Relaxed structures from a DFT study of CoCp2 adsorbed on bare cubic TaN(100), distorted

They can include metastable forms and reference structures, such as a clean host or a free molecule. Learned potentials proposed many of the starting structures, and made any amorphous part.

A slab (10 C, 1 Co, 10 H, 48 N and 48 Ta atoms, net moment 0.6 μB), relaxed in r2SCAN+rVV10 with the first 32 atoms held:
117
Lattice="12.4087 0 0 0 12.4087 0 0 0 26" pbc="T T F"
N 0 0 5
N 3.102 0 5
N 6.204 0 5
N 9.306 0 5
Ta 1.551 1.551 5
Ta 4.653 1.551 5
Ta 7.755 1.551 5
Ta 10.858 1.551 5
N 0 3.102 5
N 3.102 3.102 5
N 6.204 3.102 5
N 9.306 3.102 5
Ta 1.551 4.653 5
Ta 4.653 4.653 5
Ta 7.755 4.653 5
Ta 10.858 4.653 5
N 0 6.204 5
N 3.102 6.204 5
N 6.204 6.204 5
N 9.306 6.204 5
Ta 1.551 7.755 5
Ta 4.653 7.755 5
Ta 7.755 7.755 5
Ta 10.858 7.755 5
N 0 9.306 5
N 3.102 9.306 5
N 6.204 9.306 5
N 9.306 9.306 5
Ta 1.551 10.858 5
Ta 4.653 10.858 5
Ta 7.755 10.858 5
Ta 10.858 10.858 5
Ta 6.37 0.017 7.134
N 4.649 1.37 7.12
N 10.893 1.357 7.108
N 7.77 1.716 7.08
Ta 6.025 3.092 7.075
Ta 12.211 3.108 7.143
N 1.536 4.449 7.105
N 7.76 4.478 7.116
N 10.838 4.843 7.125
Ta 0.161 6.182 7.147
Ta 6.346 6.207 7.148
N 4.63 7.568 7.098
N 10.85 7.557 7.118
N 1.517 7.923 7.145
N 7.744 7.934 7.131
Ta 6.025 9.283 7.111
Ta 12.202 9.289 7.128
N 1.521 10.65 7.111
N 7.731 10.684 7.12
N 10.896 11.037 7.129
Ta 0.197 12.398 7.131
Ta 2.975 0.003 7.241
N 1.517 1.729 7.152
Ta 9.444 3.091 7.217
N 4.641 4.804 7.161
Ta 2.956 6.194 7.25
Ta 9.429 9.309 7.219
N 4.66 11.017 7.154
Ta 9.206 12.406 7.249
Ta 3.229 3.067 7.289
Ta 9.146 6.205 7.295
Ta 3.218 9.283 7.272
Ta 10.761 1.513 9.205
Ta 1.624 1.566 9.238
N 6.261 3.032 9.166
Ta 1.598 4.7 9.204
Ta 10.82 4.67 9.214
Ta 1.614 7.762 9.229
Ta 10.765 7.765 9.212
Ta 4.545 10.81 9.223
Ta 1.62 10.916 9.203
Ta 7.873 10.923 9.209
Ta 10.763 10.872 9.224
Ta 7.802 1.467 9.263
Ta 4.582 4.565 9.324
Ta 7.831 4.662 9.299
Ta 7.823 7.658 9.273
Ta 4.578 7.893 9.335
N 6.223 9.369 9.267
N 6.183 12.362 9.301
N 0.016 0.01 9.409
Ta 4.588 1.68 9.369
N 12.372 3.088 9.398
N 0.018 6.227 9.445
N 6.168 6.25 9.384
N 12.367 9.317 9.381
N 9.316 3.107 9.518
N 3.127 6.212 9.546
N 3.142 0.029 9.622
N 9.273 9.302 9.613
N 2.991 3.146 9.692
N 9.372 6.187 9.692
N 2.984 9.351 9.665
N 9.354 12.399 9.773
Co 6.169 5.235 11.084
C 5.257 2.088 11.613
C 5.04 7.999 11.645
H 6.663 0.328 11.675
C 6.546 1.403 11.675
H 6.954 9.183 11.673
H 4.319 8.8 11.821
C 7.564 2.314 11.856
C 6.445 8.256 11.897
H 8.605 2.065 12.024
H 4.416 1.609 12.121
C 5.557 3.489 12.052
C 6.992 3.634 12.135
C 4.787 6.699 12.263
H 3.799 6.281 12.401
C 7.002 7.19 12.59
H 4.856 3.941 12.745
H 7.522 4.247 12.857
C 5.96 6.244 12.889
H 8.031 7.119 12.917
H 6.025 5.481 13.653

A slab (10 C, 1 Co, 10 H, 48 N and 48 Ta atoms, net moment 0.1 μB), relaxed in r2SCAN+rVV10 with the first 32 atoms held:
117
Lattice="12.4087 0 0 0 12.4087 0 0 0 26" pbc="T T F"
N 0 0 5
N 3.102 0 5
N 6.204 0 5
N 9.306 0 5
Ta 1.551 1.551 5
Ta 4.653 1.551 5
Ta 7.755 1.551 5
Ta 10.858 1.551 5
N 0 3.102 5
N 3.102 3.102 5
N 6.204 3.102 5
N 9.306 3.102 5
Ta 1.551 4.653 5
Ta 4.653 4.653 5
Ta 7.755 4.653 5
Ta 10.858 4.653 5
N 0 6.204 5
N 3.102 6.204 5
N 6.204 6.204 5
N 9.306 6.204 5
Ta 1.551 7.755 5
Ta 4.653 7.755 5
Ta 7.755 7.755 5
Ta 10.858 7.755 5
N 0 9.306 5
N 3.102 9.306 5
N 6.204 9.306 5
N 9.306 9.306 5
Ta 1.551 10.858 5
Ta 4.653 10.858 5
Ta 7.755 10.858 5
Ta 10.858 10.858 5
N 10.803 1.378 7.116
N 1.562 1.717 7.147
N 7.782 1.754 7.097
Ta 3.239 3.099 7.114
N 7.784 4.452 7.105
N 4.637 4.828 7.147
N 10.81 4.833 7.099
Ta 2.98 6.23 7.122
N 10.804 7.565 7.096
N 1.54 7.929 7.113
N 7.792 7.931 7.101
Ta 3.272 9.297 7.101
Ta 9.511 9.308 7.136
N 1.55 10.696 7.101
N 7.797 10.682 7.095
N 10.797 11.055 7.09
Ta 2.985 12.399 7.123
Ta 0.078 0.013 7.221
Ta 9.074 0.018 7.163
N 4.644 1.379 7.174
Ta 6.095 3.099 7.244
Ta 9.512 3.107 7.162
Ta 12.261 3.105 7.191
N 1.571 4.497 7.159
Ta 0.086 6.198 7.225
Ta 6.352 6.217 7.226
Ta 9.082 6.187 7.164
N 4.681 7.609 7.152
Ta 12.252 9.311 7.172
N 4.663 10.993 7.159
Ta 6.34 12.387 7.22
Ta 6.125 9.319 7.324
Ta 1.42 1.439 9.241
Ta 10.979 1.47 9.225
Ta 7.645 1.598 9.211
Ta 4.777 4.529 9.244
Ta 7.651 4.592 9.22
Ta 10.981 4.732 9.218
Ta 1.423 4.763 9.245
Ta 1.397 7.632 9.21
Ta 10.977 7.647 9.2
N 3.025 9.339 9.189
N 9.332 9.304 9.247
Ta 1.413 10.983 9.209
Ta 10.987 10.952 9.195
N 9.281 0.009 9.348
Ta 4.769 1.65 9.257
N 3.084 6.225 9.347
Ta 7.615 7.846 9.312
Ta 7.608 10.763 9.318
N 3.108 3.101 9.359
N 9.34 3.096 9.361
N 9.281 6.197 9.365
Ta 4.747 7.883 9.402
N 3.082 12.399 9.355
N 0.033 3.103 9.548
N 0.006 9.304 9.509
Ta 4.735 10.69 9.51
N 6.163 6.192 9.557
N 6.144 12.391 9.569
N 12.39 0.003 9.932
N 6.247 3.096 9.861
N 12.386 6.198 9.941
N 6.361 9.289 10.157
H 9.589 11.027 11.311
H 2.541 8.789 11.352
H 9.871 8.287 11.505
C 3.576 8.941 11.632
C 4.189 10.254 11.773
Co 7.156 9.406 11.942
C 4.439 7.931 12.007
C 9.063 10.348 11.97
H 4.159 6.888 12.095
C 9.239 8.923 12.106
H 3.544 11.084 12.066
C 5.375 9.985 12.641
C 5.549 8.555 12.745
C 8.27 10.789 13.057
H 7.965 11.807 13.244
C 8.546 8.505 13.255
H 5.582 10.686 13.44
H 8.471 7.49 13.614
H 5.911 8.033 13.623
C 7.941 9.652 13.839
H 7.296 9.651 14.705

A slab (48 N and 48 Ta atoms), relaxed in r2SCAN+rVV10 with the first 32 atoms held:
96
Lattice="12.4087 0 0 0 12.4087 0 0 0 22" pbc="T T F"
N 0 0 5
N 3.102 0 5
N 6.204 0 5
N 9.306 0 5
Ta 1.551 1.551 5
Ta 4.653 1.551 5
Ta 7.755 1.551 5
Ta 10.858 1.551 5
N 0 3.102 5
N 3.102 3.102 5
N 6.204 3.102 5
N 9.306 3.102 5
Ta 1.551 4.653 5
Ta 4.653 4.653 5
Ta 7.755 4.653 5
Ta 10.858 4.653 5
N 0 6.204 5
N 3.102 6.204 5
N 6.204 6.204 5
N 9.306 6.204 5
Ta 1.551 7.755 5
Ta 4.653 7.755 5
Ta 7.755 7.755 5
Ta 10.858 7.755 5
N 0 9.306 5
N 3.102 9.306 5
N 6.204 9.306 5
N 9.306 9.306 5
Ta 1.551 10.858 5
Ta 4.653 10.858 5
Ta 7.755 10.858 5
Ta 10.858 10.858 5
N 4.663 1.373 7.142
N 10.905 1.355 7.102
N 1.507 1.735 7.112
Ta 6.061 3.097 7.115
N 1.506 4.456 7.101
N 7.746 4.476 7.141
N 10.903 4.838 7.112
Ta 6.347 6.2 7.116
N 4.662 7.578 7.142
N 10.904 7.559 7.101
N 1.506 7.939 7.112
Ta 6.061 9.3 7.116
N 1.505 10.661 7.101
N 7.746 10.68 7.142
N 10.904 11.042 7.112
Ta 6.348 12.403 7.115
N 7.745 1.717 7.157
Ta 3.194 3.1 7.234
Ta 9.453 3.097 7.197
Ta 12.192 3.096 7.158
N 4.664 4.82 7.159
Ta 0.217 6.197 7.157
Ta 2.956 6.199 7.198
Ta 9.217 6.202 7.234
N 7.746 7.921 7.157
Ta 3.193 9.304 7.234
Ta 9.453 9.301 7.196
Ta 12.191 9.3 7.157
N 4.665 11.023 7.159
Ta 0.218 12.402 7.157
Ta 2.957 12.403 7.197
Ta 9.217 12.406 7.233
Ta 7.879 1.441 9.246
Ta 10.743 1.485 9.216
Ta 1.665 1.619 9.223
Ta 4.528 1.667 9.239
Ta 4.531 4.544 9.247
Ta 1.666 4.589 9.216
Ta 10.745 4.721 9.223
Ta 7.881 4.769 9.238
Ta 7.878 7.646 9.246
Ta 10.744 7.69 9.216
Ta 1.666 7.824 9.223
Ta 4.529 7.872 9.239
Ta 4.531 10.748 9.246
Ta 1.666 10.792 9.216
Ta 10.745 10.927 9.223
Ta 7.881 10.973 9.238
N 0.037 -0.001 9.368
N 6.195 3.101 9.354
N 12.373 3.101 9.367
N 0.037 6.204 9.368
N 6.214 6.203 9.355
N 6.195 9.305 9.354
N 12.373 9.306 9.367
N 6.215 12.407 9.354
N 3.137 0 9.555
N 9.273 3.103 9.553
N 3.137 6.205 9.555
N 9.273 9.307 9.552
N 9.339 0 9.895
N 3.069 3.103 9.892
N 9.34 6.205 9.892
N 3.07 9.307 9.894

The free adsorbate (10 C, 1 Co and 10 H atoms, net moment 3 μB), relaxed in r2SCAN+rVV10:
21
pbc="F F F"
Co -0.006 -0.001 0.003
C -0.25 1.939 1.251
C -1.344 1.773 0.368
C -0.839 1.746 -0.961
C 0.578 1.89 -0.89
C 0.934 2.007 0.481
H -0.306 1.966 2.329
H -2.38 1.677 0.654
H -1.425 1.662 -1.863
H 1.255 1.93 -1.729
H 1.937 2.112 0.867
C 0.285 -1.93 -1.249
C 1.353 -1.773 -0.334
C 0.81 -1.754 0.979
C -0.604 -1.896 0.868
C -0.921 -2.001 -0.514
H 0.372 -1.948 -2.325
H 2.397 -1.673 -0.59
H 1.372 -1.676 1.898
H -1.305 -1.944 1.687
H -1.912 -2.106 -0.93

A slab (10 C, 1 Co, 10 H, 48 N and 48 Ta atoms), relaxed in rev-vdW-DF2 with the first 32 atoms held:
117
Lattice="12.4534 0 0 0 12.4534 0 0 0 26.0936" pbc="T T F"
N 0 0 5.018
N 3.113 0 5.018
N 6.226 0 5.018
N 9.339 0 5.018
Ta 1.557 1.557 5.018
Ta 4.67 1.557 5.018
Ta 7.783 1.557 5.018
Ta 10.897 1.557 5.018
N 0 3.113 5.018
N 3.113 3.113 5.018
N 6.226 3.113 5.018
N 9.339 3.113 5.018
Ta 1.557 4.67 5.018
Ta 4.67 4.67 5.018
Ta 7.783 4.67 5.018
Ta 10.897 4.67 5.018
N 0 6.226 5.018
N 3.113 6.226 5.018
N 6.226 6.226 5.018
N 9.339 6.226 5.018
Ta 1.557 7.783 5.018
Ta 4.67 7.783 5.018
Ta 7.783 7.783 5.018
Ta 10.897 7.783 5.018
N 0 9.339 5.018
N 3.113 9.339 5.018
N 6.226 9.339 5.018
N 9.339 9.339 5.018
Ta 1.557 10.897 5.018
Ta 4.67 10.897 5.018
Ta 7.783 10.897 5.018
Ta 10.897 10.897 5.018
N 4.667 1.381 7.132
N 7.796 1.725 7.12
Ta 6.055 3.109 7.116
N 1.543 4.488 7.149
N 7.783 4.506 7.145
N 10.877 4.852 7.145
N 4.641 7.603 7.112
N 7.778 7.965 7.143
Ta 6.39 0.022 7.173
N 10.914 1.376 7.155
N 1.535 1.729 7.161
Ta 9.467 3.102 7.24
Ta 12.28 3.118 7.174
N 4.659 4.827 7.172
Ta 0.141 6.221 7.183
Ta 6.363 6.239 7.198
N 10.882 7.607 7.159
N 1.539 7.95 7.156
Ta 6.056 9.315 7.154
Ta 9.458 9.345 7.244
Ta 12.277 9.331 7.165
N 1.535 10.714 7.158
N 7.76 10.731 7.15
N 4.681 11.061 7.16
N 10.923 11.072 7.153
Ta 0.17 12.449 7.173
Ta 2.995 0.007 7.263
Ta 9.229 0.004 7.269
Ta 3.243 3.086 7.28
Ta 2.978 6.222 7.277
Ta 9.178 6.237 7.305
Ta 3.232 9.327 7.273
N 6.271 3.045 9.223
Ta 1.616 1.54 9.273
Ta 7.817 1.498 9.313
Ta 10.83 1.541 9.262
Ta 4.596 4.599 9.344
Ta 1.581 4.704 9.262
Ta 7.861 4.657 9.332
Ta 10.881 4.68 9.255
Ta 7.815 7.714 9.321
Ta 1.607 7.762 9.27
Ta 10.825 7.799 9.269
N 6.244 9.422 9.315
Ta 1.617 10.935 9.267
Ta 4.561 10.873 9.254
Ta 7.891 10.945 9.252
Ta 10.822 10.898 9.265
N 6.206 12.408 9.341
Ta 4.626 1.65 9.379
N 6.194 6.256 9.444
Ta 4.634 7.892 9.356
N 12.426 9.349 9.435
N 0.012 0.003 9.464
N 12.429 3.1 9.45
N 0.009 6.247 9.498
N 9.362 3.121 9.559
N 3.132 6.228 9.586
N 9.319 9.338 9.638
N 3.138 0.02 9.662
N 3.025 3.137 9.662
N 9.387 6.216 9.672
N 3.031 9.358 9.659
N 9.388 12.451 9.734
Co 6.201 5.219 11.122
H 6.607 0.272 11.721
C 6.511 1.357 11.72
C 5.242 2.069 11.678
C 5.204 8.05 11.671
H 7.185 9.149 11.661
C 6.641 8.224 11.847
H 4.53 8.906 11.82
C 7.56 2.257 11.877
H 4.362 1.597 12.138
H 8.599 1.983 12.068
C 5.566 3.46 12.116
C 7.003 3.583 12.186
C 4.892 6.794 12.338
H 3.879 6.429 12.505
C 7.152 7.135 12.564
H 4.864 3.948 12.795
H 7.556 4.194 12.904
C 6.063 6.266 12.927
H 8.193 7.008 12.864
H 6.105 5.508 13.708

A slab (10 C, 1 Co, 10 H, 48 N and 48 Ta atoms), relaxed in vdW-DF2 with the first 32 atoms held:
117
Lattice="12.7711 0 0 0 12.7711 0 0 0 26.7592" pbc="T T F"
N 0 0 5.146
N 3.193 0 5.146
N 6.385 0 5.146
N 9.578 0 5.146
Ta 1.596 1.596 5.146
Ta 4.789 1.596 5.146
Ta 7.981 1.596 5.146
Ta 11.175 1.596 5.146
N 0 3.193 5.146
N 3.193 3.193 5.146
N 6.385 3.193 5.146
N 9.578 3.193 5.146
Ta 1.596 4.789 5.146
Ta 4.789 4.789 5.146
Ta 7.981 4.789 5.146
Ta 11.175 4.789 5.146
N 0 6.385 5.146
N 3.193 6.385 5.146
N 6.385 6.385 5.146
N 9.578 6.385 5.146
Ta 1.596 7.981 5.146
Ta 4.789 7.981 5.146
Ta 7.981 7.981 5.146
Ta 11.175 7.981 5.146
N 0 9.578 5.146
N 3.193 9.578 5.146
N 6.385 9.578 5.146
N 9.578 9.578 5.146
Ta 1.596 11.175 5.146
Ta 4.789 11.175 5.146
Ta 7.981 11.175 5.146
Ta 11.175 11.175 5.146
N 11.238 1.443 7.347
N 4.65 1.484 7.286
N 8.131 1.702 7.335
Ta 6.339 3.018 7.327
N 1.568 4.57 7.312
N 7.954 4.729 7.336
N 4.829 4.844 7.341
N 11.263 4.996 7.315
N 11.231 7.816 7.347
N 4.644 7.879 7.271
N 1.582 8.151 7.347
N 1.556 10.959 7.308
N 7.945 11.105 7.338
N 4.83 11.251 7.343
N 11.268 11.373 7.323
Ta 6.422 0.165 7.353
N 1.584 1.765 7.35
Ta 9.782 3.24 7.395
Ta 12.556 3.211 7.376
Ta 3.01 6.342 7.416
Ta 0.258 6.373 7.368
Ta 6.413 6.546 7.384
N 8.106 8.098 7.37
Ta 6.339 9.405 7.371
Ta 9.777 9.614 7.396
Ta 12.548 9.589 7.366
Ta 3.012 12.742 7.417
Ta 0.255 12.765 7.368
Ta 9.549 6.371 7.546
Ta 9.573 12.768 7.518
Ta 3.268 3.178 7.607
Ta 3.259 9.571 7.572
N 6.51 3.139 9.472
Ta 4.681 11.116 9.522
Ta 1.711 11.159 9.537
Ta 8.123 11.303 9.518
N 0.019 0.001 9.607
Ta 11.035 1.441 9.565
Ta 8.114 1.451 9.582
Ta 1.783 1.728 9.58
N 0.021 3.186 9.569
Ta 4.736 4.738 9.632
Ta 1.734 4.754 9.559
Ta 8.097 4.837 9.611
Ta 11.042 4.897 9.569
N 0.035 6.383 9.6
Ta 8.166 7.814 9.607
Ta 11.063 7.849 9.56
Ta 1.778 8.114 9.562
N 0.013 9.575 9.57
N 6.439 9.678 9.572
Ta 11.025 11.274 9.561
N 6.385 12.759 9.579
Ta 4.797 1.797 9.738
N 6.395 6.472 9.711
Ta 4.761 8.199 9.731
N 3.252 0.059 9.814
N 9.591 3.183 9.759
N 3.239 6.427 9.76
N 9.572 9.57 9.773
N 3.16 3.267 10.176
N 3.119 9.686 10.158
N 9.645 6.36 10.288
N 9.626 12.731 10.318
Co 6.303 5.331 11.437
H 6.968 0.399 12.103
C 5.436 2.069 12.072
C 5.054 8.33 12.126
C 6.776 1.458 12.182
H 4.314 9.117 12.253
H 6.97 9.525 12.287
H 4.592 1.522 12.498
C 7.706 2.418 12.537
C 6.442 8.61 12.514
C 5.628 3.458 12.584
H 8.761 2.253 12.702
C 4.753 7.032 12.742
C 7.015 3.668 12.815
H 3.77 6.585 12.779
H 4.814 3.989 13.056
C 6.948 7.544 13.236
H 7.468 4.424 13.439
C 5.895 6.559 13.395
H 7.949 7.459 13.634
H 5.921 5.737 14.093

A slab (48 N and 48 Ta atoms), relaxed in vdW-DF2 with the first 32 atoms held:
96
Lattice="12.7711 0 0 0 12.7711 0 0 0 26.7592" pbc="T T F"
N 0 0 5.146
N 3.193 0 5.146
N 6.385 0 5.146
N 9.578 0 5.146
Ta 1.596 1.596 5.146
Ta 4.789 1.596 5.146
Ta 7.981 1.596 5.146
Ta 11.175 1.596 5.146
N 0 3.193 5.146
N 3.193 3.193 5.146
N 6.385 3.193 5.146
N 9.578 3.193 5.146
Ta 1.596 4.789 5.146
Ta 4.789 4.789 5.146
Ta 7.981 4.789 5.146
Ta 11.175 4.789 5.146
N 0 6.385 5.146
N 3.193 6.385 5.146
N 6.385 6.385 5.146
N 9.578 6.385 5.146
Ta 1.596 7.981 5.146
Ta 4.789 7.981 5.146
Ta 7.981 7.981 5.146
Ta 11.175 7.981 5.146
N 0 9.578 5.146
N 3.193 9.578 5.146
N 6.385 9.578 5.146
N 9.578 9.578 5.146
Ta 1.596 11.175 5.146
Ta 4.789 11.175 5.146
Ta 7.981 11.175 5.146
Ta 11.175 11.175 5.146
Ta 6.518 0 7.325
N 11.233 1.406 7.32
N 1.54 1.788 7.32
Ta 6.254 3.193 7.324
N 1.54 4.597 7.32
N 11.233 4.98 7.321
Ta 6.517 6.386 7.325
N 11.232 7.79 7.32
N 1.539 8.173 7.32
Ta 6.254 9.577 7.325
N 1.539 10.983 7.32
N 11.233 11.366 7.32
Ta 0.243 0 7.376
Ta 3.033 -0.001 7.409
N 4.802 1.428 7.383
N 7.971 1.764 7.381
Ta 9.739 3.193 7.408
Ta 12.53 3.193 7.377
N 7.97 4.621 7.382
N 4.801 4.957 7.384
Ta 0.242 6.385 7.376
Ta 3.032 6.385 7.409
N 4.801 7.814 7.383
N 7.972 8.149 7.381
Ta 9.739 9.579 7.407
Ta 12.529 9.578 7.376
N 7.97 11.006 7.382
N 4.802 11.342 7.383
Ta 9.504 0 7.483
Ta 3.269 3.192 7.484
Ta 9.504 6.385 7.484
Ta 3.268 9.578 7.483
Ta 11.031 1.488 9.531
Ta 1.74 1.704 9.531
Ta 1.739 4.683 9.531
Ta 11.033 4.896 9.531
Ta 11.033 7.874 9.531
Ta 1.74 8.09 9.531
Ta 1.74 11.067 9.531
Ta 11.033 11.283 9.531
N 0.017 0 9.594
N 6.435 -0.001 9.6
Ta 8.133 1.451 9.557
Ta 4.639 1.741 9.559
N 6.337 3.192 9.6
N 12.755 3.192 9.593
Ta 4.639 4.644 9.559
Ta 8.133 4.934 9.558
N 0.018 6.386 9.594
N 6.434 6.385 9.601
Ta 8.132 7.837 9.557
Ta 4.639 8.127 9.559
N 6.338 9.578 9.6
N 12.756 9.578 9.592
Ta 4.64 11.03 9.558
Ta 8.133 11.319 9.559
N 3.228 0 9.801
N 9.544 3.193 9.799
N 3.228 6.386 9.801
N 9.544 9.578 9.799
N 9.605 0 10.279
N 3.165 3.193 10.277
N 9.606 6.386 10.276
N 3.166 9.579 10.278

A slab (48 N and 48 Ta atoms), relaxed in rev-vdW-DF2 with the first 32 atoms held:
96
Lattice="12.4534 0 0 0 12.4534 0 0 0 26.0936" pbc="T T F"
N 0 0 5.018
N 3.113 0 5.018
N 6.226 0 5.018
N 9.339 0 5.018
Ta 1.557 1.557 5.018
Ta 4.67 1.557 5.018
Ta 7.783 1.557 5.018
Ta 10.897 1.557 5.018
N 0 3.113 5.018
N 3.113 3.113 5.018
N 6.226 3.113 5.018
N 9.339 3.113 5.018
Ta 1.557 4.67 5.018
Ta 4.67 4.67 5.018
Ta 7.783 4.67 5.018
Ta 10.897 4.67 5.018
N 0 6.226 5.018
N 3.113 6.226 5.018
N 6.226 6.226 5.018
N 9.339 6.226 5.018
Ta 1.557 7.783 5.018
Ta 4.67 7.783 5.018
Ta 7.783 7.783 5.018
Ta 10.897 7.783 5.018
N 0 9.339 5.018
N 3.113 9.339 5.018
N 6.226 9.339 5.018
N 9.339 9.339 5.018
Ta 1.557 10.897 5.018
Ta 4.67 10.897 5.018
Ta 7.783 10.897 5.018
Ta 10.897 10.897 5.018
Ta 2.989 0 7.245
Ta 6.382 -0.001 7.164
N 4.686 1.383 7.162
N 10.921 1.377 7.153
N 1.537 1.736 7.153
N 7.772 1.73 7.161
Ta 6.076 3.114 7.162
Ta 9.467 3.112 7.248
Ta 12.281 3.114 7.172
N 1.539 4.491 7.152
N 7.775 4.497 7.162
N 4.681 4.842 7.162
N 10.917 4.849 7.152
Ta 0.176 6.226 7.171
Ta 2.989 6.227 7.247
Ta 6.381 6.225 7.164
N 4.685 7.609 7.162
N 10.919 7.603 7.152
N 1.536 7.961 7.154
N 7.771 7.955 7.161
Ta 6.075 9.34 7.163
Ta 9.466 9.339 7.247
Ta 12.279 9.339 7.172
N 1.538 10.716 7.152
N 7.774 10.723 7.161
N 4.683 11.069 7.161
N 10.918 11.076 7.152
Ta 0.177 12.452 7.172
Ta 9.233 0.001 7.258
Ta 3.224 3.112 7.259
Ta 9.232 6.227 7.259
Ta 3.223 9.338 7.259
Ta 7.874 1.492 9.269
Ta 1.64 1.55 9.265
Ta 4.58 1.623 9.271
Ta 10.814 1.567 9.266
Ta 4.58 4.605 9.271
Ta 1.64 4.68 9.265
Ta 7.874 4.732 9.27
Ta 10.814 4.655 9.265
Ta 7.874 7.719 9.269
Ta 1.642 7.776 9.266
Ta 4.581 7.848 9.27
Ta 10.815 7.794 9.265
Ta 4.58 10.831 9.271
Ta 1.64 10.905 9.264
Ta 10.815 10.883 9.265
Ta 7.874 10.959 9.27
N 0.023 0 9.428
N 6.231 0 9.417
N 6.224 3.113 9.417
N 12.433 3.112 9.431
N 0.022 6.227 9.428
N 6.23 6.226 9.417
N 6.224 9.34 9.417
N 12.433 9.339 9.431
N 3.149 0.001 9.645
N 3.149 6.227 9.648
N 3.071 3.114 9.737
N 9.304 3.112 9.652
N 9.384 6.225 9.731
N 3.072 9.341 9.738
N 9.305 9.338 9.651
N 9.384 12.452 9.731

A slab (48 N and 48 Ta atoms), relaxed in vdW-DF2 with the first 32 atoms held:
96
Lattice="12.7711 0 0 0 12.7711 0 0 0 26.7592" pbc="T T F"
N 0 0 5.146
N 3.193 0 5.146
N 6.385 0 5.146
N 9.578 0 5.146
Ta 1.596 1.596 5.146
Ta 4.789 1.596 5.146
Ta 7.981 1.596 5.146
Ta 11.175 1.596 5.146
N 0 3.193 5.146
N 3.193 3.193 5.146
N 6.385 3.193 5.146
N 9.578 3.193 5.146
Ta 1.596 4.789 5.146
Ta 4.789 4.789 5.146
Ta 7.981 4.789 5.146
Ta 11.175 4.789 5.146
N 0 6.385 5.146
N 3.193 6.385 5.146
N 6.385 6.385 5.146
N 9.578 6.385 5.146
Ta 1.596 7.981 5.146
Ta 4.789 7.981 5.146
Ta 7.981 7.981 5.146
Ta 11.175 7.981 5.146
N 0 9.578 5.146
N 3.193 9.578 5.146
N 6.385 9.578 5.146
N 9.578 9.578 5.146
Ta 1.596 11.175 5.146
Ta 4.789 11.175 5.146
Ta 7.981 11.175 5.146
Ta 11.175 11.175 5.146
Ta 6.457 0.132 7.333
N 11.228 1.43 7.332
N 1.546 1.766 7.33
Ta 6.316 3.062 7.333
N 1.537 4.584 7.324
N 11.238 4.997 7.324
Ta 6.459 6.513 7.333
N 11.228 7.815 7.33
N 1.544 8.152 7.331
Ta 6.315 9.452 7.333
N 1.537 10.968 7.323
N 11.237 11.382 7.325
N 4.698 1.437 7.387
N 8.075 1.757 7.384
Ta 9.762 3.225 7.406
Ta 12.531 3.208 7.379
N 7.931 4.69 7.353
N 4.842 4.886 7.352
Ta 0.243 6.372 7.378
Ta 3.011 6.357 7.408
N 4.703 7.822 7.387
N 8.072 8.142 7.385
Ta 9.761 9.61 7.406
Ta 12.53 9.594 7.378
N 7.93 11.078 7.353
N 4.842 11.274 7.353
Ta 3.01 12.741 7.408
Ta 0.242 12.758 7.378
Ta 9.531 0.016 7.51
Ta 3.242 3.177 7.51
Ta 9.531 6.402 7.509
Ta 3.243 9.562 7.51
Ta 4.649 4.631 9.542
Ta 1.751 4.66 9.548
Ta 8.126 4.948 9.542
Ta 11.025 4.92 9.547
Ta 11.03 7.884 9.55
Ta 1.749 11.047 9.547
Ta 4.648 11.015 9.542
Ta 8.126 11.334 9.543
Ta 11.025 11.304 9.547
N 0.01 0.005 9.592
N 6.418 0.004 9.601
Ta 8.128 1.462 9.573
Ta 11.03 1.497 9.551
Ta 1.741 1.697 9.55
Ta 4.644 1.733 9.576
N 6.357 3.191 9.602
N 12.763 3.19 9.591
N 0.01 6.391 9.591
N 6.418 6.389 9.6
Ta 8.127 7.847 9.573
Ta 1.741 8.084 9.551
Ta 4.643 8.118 9.575
N 6.355 9.576 9.601
N 12.762 9.576 9.591
N 9.544 3.211 9.789
N 3.231 6.369 9.79
N 9.543 9.598 9.791
N 3.232 12.754 9.79
N 9.597 0.009 10.294
N 3.176 3.184 10.296
N 9.597 6.396 10.294
N 3.174 9.571 10.296
